Relaxed surfaces of Li6O2Te (Pbam)

Miller indices refer to the conventional cell with roughly a = 6.1 Å, b = 9.8 Å, c = 3.9 Å. A slab's termination, or an adsorbate's site, needn't be the most stable one. Unless it was free, the lattice is the bulk crystal's, which may come from another functional.

A (001) slab (36 Li, 12 O and 6 Te atoms), relaxed in r2SCAN with the first 18 atoms held:
54
Lattice="5.98 0 0 0 9.8722 0 0 0 24.1827" pbc="T T F"
Li 4.08 0.27 11.099
O 2.679 1.5 11.099
Li 0.805 1.96 11.099
Li 3.795 2.977 11.099
O 5.669 3.436 11.099
Li 1.09 4.666 11.099
Li 4.89 5.206 11.099
O 0.311 6.436 11.099
Li 2.185 6.896 11.099
Li 5.175 7.913 11.099
O 3.301 8.372 11.099
Li 1.9 9.602 11.099
Te 0 0 13.084
Li 2.564 1.595 13.084
Li 5.554 3.341 13.084
Te 2.99 4.936 13.084
Li 0.426 6.531 13.084
Li 3.416 8.278 13.084
Li 1.024 2.17 7.107
Li 4.014 2.766 7.107
Li 1.966 7.106 7.107
Li 4.956 7.702 7.107
Li 4.018 0.194 7.205
Li 1.028 4.742 7.205
Li 4.952 5.131 7.205
Li 1.962 9.678 7.205
O 2.735 1.49 7.292
O 5.725 3.446 7.292
O 0.255 6.426 7.292
O 3.245 8.382 7.292
Te 0 0 9.006
Te 2.99 4.936 9.006
Li 2.581 1.629 9.16
Li 5.571 3.307 9.16
Li 0.409 6.565 9.16
Li 3.399 8.243 9.16
Li 0.707 1.883 15.036
Li 3.697 3.053 15.036
Li 2.283 6.819 15.036
Li 5.273 7.989 15.036
Li 4.097 0.306 15.141
O 2.639 1.512 15.056
O 5.629 3.424 15.056
Li 1.107 4.63 15.141
Li 4.873 5.242 15.141
O 0.351 6.448 15.056
O 3.341 8.36 15.056
Li 1.883 9.567 15.141
Li 2.398 1.708 16.903
Li 5.388 3.228 16.903
Li 0.592 6.644 16.903
Li 3.582 8.164 16.903
Te 0 0 17.301
Te 2.99 4.936 17.301

A (130) slab (48 Li, 16 O and 8 Te atoms), relaxed in r2SCAN:
72
Lattice="3.9691 0 0 0 20.4769 0 0 0 25.5668" pbc="T T F"
Li 0 2.037 7.334
Li 0 19.026 7.39
Li 0 8.814 7.601
O 0 7.051 8.073
Li 1.985 7.248 8.076
Te 1.985 0.341 8.16
Li 0 5.268 8.236
Li 1.985 13.998 8.309
O 0 3.417 8.511
Te 1.985 10.287 8.496
Li 1.985 3.334 8.64
O 0 14.06 8.606
O 0 17.7 8.575
Li 1.985 17.62 8.738
Li 0 12.226 8.872
Li 0 15.88 8.979
Li 0 1.683 9.737
Li 0 19.088 9.835
Li 0 7.394 9.927
Li 0 3.891 10.35
Li 0 10.252 10.493
Li 0 13.907 10.48
Li 1.985 11.978 10.846
O 0 12.105 10.97
Te 1.985 5.485 11.148
Li 1.985 8.635 11.181
Te 1.985 15.719 11.305
O 0 2.377 11.447
O 0 8.609 11.374
O 0 19.38 11.639
Li 1.985 2.429 11.741
Li 1.985 19.519 11.737
Li 0 17.523 11.952
Li 0 0.729 12.299
Li 0 7.017 12.431
Li 0 3.862 12.787
Li 0 12.335 12.78
Li 0 9.18 13.135
Li 0 15.468 13.268
Li 0 19.151 13.615
Li 1.985 13.768 13.825
Li 1.985 17.155 13.829
O 0 17.294 13.927
O 0 13.82 14.12
O 0 7.588 14.193
Te 1.985 0.478 14.262
Li 1.985 7.562 14.386
Te 1.985 10.712 14.419
O 0 4.092 14.597
Li 1.985 4.219 14.721
Li 0 2.29 15.087
Li 0 5.945 15.074
Li 0 12.306 15.217
Li 0 8.803 15.639
Li 0 17.586 15.732
Li 0 14.514 15.83
Li 0 0.317 16.587
Li 0 3.971 16.694
Li 1.985 19.054 16.829
Li 1.985 12.863 16.927
O 0 2.137 16.96
O 0 18.973 16.992
Te 1.985 5.91 17.071
O 0 12.78 17.055
Li 1.985 2.199 17.258
Li 0 10.929 17.331
Te 1.985 15.856 17.407
Li 1.985 8.949 17.491
O 0 9.146 17.493
Li 0 7.383 17.966
Li 0 14.16 18.233
Li 0 17.648 18.177

A (011) slab (72 Li, 24 O and 12 Te atoms), relaxed in r2SCAN:
108
Lattice="5.98 0 0 0 21.2804 0 0 0 25.3078" pbc="T T F"
Li 5.32 4.551 7.082
Te 5.978 20.854 7.173
Li 1.986 6.29 7.654
Li 0.268 14.974 7.701
O 0.226 5.874 7.78
Li 5.168 18.302 7.769
Li 4.859 7.009 7.925
Li 1.81 17.188 7.865
Li 2.546 0.583 8.001
Li 2.597 11.647 7.97
O 0.037 16.68 8.153
Te 2.921 14.194 8.301
O 3.163 7.589 8.387
Li 4.203 16.497 8.421
Te 3.152 3.53 8.521
Li 5.445 1.796 8.583
Li 1.825 8.758 8.744
O 3.267 18.091 8.71
Li 3.933 9.194 8.876
Li 1.916 19.456 8.929
Li 4.123 19.94 9.166
O 2.679 10.494 9.328
Li 0.44 5.127 9.416
O 2.703 21.018 9.734
Li 0.789 0.149 9.846
Li 0.896 11.1 9.875
Li 0.413 16.471 9.944
Li 3.404 6.732 10.019
Li 4.043 11.825 9.999
Li 3.801 1.123 10.257
O 5.689 1.566 10.421
O 5.756 12.368 10.469
Li 1.139 2.726 10.624
Te 5.881 8.609 10.553
Li 1.135 13.618 10.559
Li 3.423 17.782 10.56
Li 4.908 3.273 10.784
Li 4.917 14.02 10.778
Te 5.963 19.092 11.093
O 0.362 4.431 11.192
Li 2.664 9.799 11.207
Li 2.229 4.807 11.382
O 0.314 15.222 11.365
Li 2.548 20.503 11.588
Li 5.216 5.817 11.716
Li 2.145 15.611 11.767
O 3.308 6.237 11.86
Li 5.58 0.872 12.207
Li 5.626 11.691 12.199
Li 5.152 16.483 12.164
Li 1.873 7.384 12.256
O 3.284 16.964 12.319
Li 4.091 7.88 12.501
Te 2.99 2.359 12.654
Te 2.99 12.999 12.654
Li 1.889 18.119 12.806
O 2.696 9.034 12.989
Li 0.4 3.846 13.1
Li 0.828 9.515 13.144
Li 0.354 14.308 13.109
Li 4.107 18.614 13.052
O 2.672 19.762 13.448
Li 3.835 10.388 13.541
Li 0.764 20.182 13.592
Li 3.432 5.495 13.72
O 5.666 10.776 13.943
Li 3.751 21.191 13.926
O 5.618 0.287 14.116
Li 3.316 16.199 14.101
Te 0.017 6.906 14.215
Li 1.072 1.445 14.524
Li 1.063 11.979 14.53
Li 4.841 1.991 14.684
Li 2.557 8.216 14.748
Li 4.845 12.381 14.749
O 0.224 13.63 14.838
Te 0.099 17.389 14.755
O 0.291 3.152 14.887
Li 2.179 3.595 15.051
Li 1.937 14.174 15.308
Li 2.576 19.266 15.289
Li 5.567 9.527 15.363
Li 5.084 14.898 15.433
Li 5.191 4.569 15.462
O 3.277 4.981 15.573
Li 5.54 20.871 15.892
O 3.301 15.504 15.98
Li 1.857 6.058 16.142
Li 4.064 6.543 16.379
Li 2.047 16.805 16.432
O 2.713 7.907 16.598
Li 4.155 17.24 16.564
Li 0.535 2.921 16.724
Te 2.828 1.188 16.787
Li 1.777 9.502 16.887
O 2.817 18.409 16.92
Te 3.059 11.804 17.006
O 5.943 9.319 17.155
Li 3.434 4.135 17.307
Li 3.383 14.351 17.337
Li 4.17 8.81 17.443
Li 1.121 18.989 17.383
Li 0.812 7.696 17.539
O 5.754 20.125 17.527
Li 5.712 11.024 17.607
Li 3.994 19.708 17.653
Te 0.002 5.144 18.135
Li 0.66 0.167 18.225

A (001) slab (60 Li, 20 O and 10 Te atoms), relaxed in r2SCAN with the first 36 atoms held:
90
Lattice="5.98 0 0 0 9.8722 0 0 0 32.1208" pbc="T T F"
Te 0 0 13.084
Li 2.564 1.595 13.084
Li 5.554 3.341 13.084
Te 2.99 4.936 13.084
Li 0.426 6.531 13.084
Li 3.416 8.278 13.084
Li 4.08 0.27 15.068
O 2.679 1.5 15.068
Li 0.805 1.96 15.068
Li 3.795 2.977 15.068
O 5.669 3.436 15.068
Li 1.09 4.666 15.068
Li 4.89 5.206 15.068
O 0.311 6.436 15.068
Li 2.185 6.896 15.068
Li 5.175 7.913 15.068
O 3.301 8.372 15.068
Li 1.9 9.602 15.068
Te 0 0 17.053
Li 2.564 1.595 17.053
Li 5.554 3.341 17.053
Te 2.99 4.936 17.053
Li 0.426 6.531 17.053
Li 3.416 8.278 17.053
Li 4.08 0.27 19.037
O 2.679 1.5 19.037
Li 0.805 1.96 19.037
Li 3.795 2.977 19.037
O 5.669 3.436 19.037
Li 1.09 4.666 19.037
Li 4.89 5.206 19.037
O 0.311 6.436 19.037
Li 2.185 6.896 19.037
Li 5.175 7.913 19.037
O 3.301 8.372 19.037
Li 1.9 9.602 19.037
Li 1.023 2.169 7.122
Li 4.013 2.767 7.122
Li 1.967 7.105 7.122
Li 4.957 7.703 7.122
Li 4.017 0.194 7.22
Li 1.027 4.742 7.22
Li 4.953 5.131 7.22
Li 1.963 9.678 7.22
O 2.735 1.491 7.31
O 5.725 3.445 7.31
O 0.255 6.427 7.31
O 3.245 8.381 7.31
Te 0 0 9.008
Te 2.99 4.936 9.008
Li 2.575 1.639 9.179
Li 5.565 3.297 9.179
Li 0.415 6.575 9.179
Li 3.405 8.233 9.179
Li 4.085 0.279 11.079
O 2.675 1.503 11.126
Li 0.792 1.943 11.11
Li 3.782 2.993 11.11
O 5.665 3.433 11.126
Li 1.095 4.657 11.079
Li 4.885 5.215 11.079
O 0.315 6.439 11.126
Li 2.198 6.879 11.11
Li 5.188 7.929 11.11
O 3.305 8.369 11.126
Li 1.895 9.593 11.079
Te 0 0 21.038
Li 2.548 1.572 21.038
Li 5.538 3.364 21.038
Te 2.99 4.936 21.038
Li 0.442 6.508 21.038
Li 3.432 8.301 21.038
O 2.636 1.51 23.004
Li 0.701 1.882 22.985
Li 3.691 3.054 22.985
O 5.626 3.426 23.004
O 0.354 6.446 23.004
Li 2.289 6.818 22.985
Li 5.279 7.99 22.985
O 3.344 8.362 23.004
Li 4.098 0.308 23.096
Li 1.108 4.628 23.096
Li 4.872 5.244 23.096
Li 1.882 9.564 23.096
Li 2.397 1.707 24.855
Li 5.387 3.229 24.855
Li 0.593 6.644 24.855
Li 3.583 8.165 24.855
Te 0 0 25.259
Te 2.99 4.936 25.259
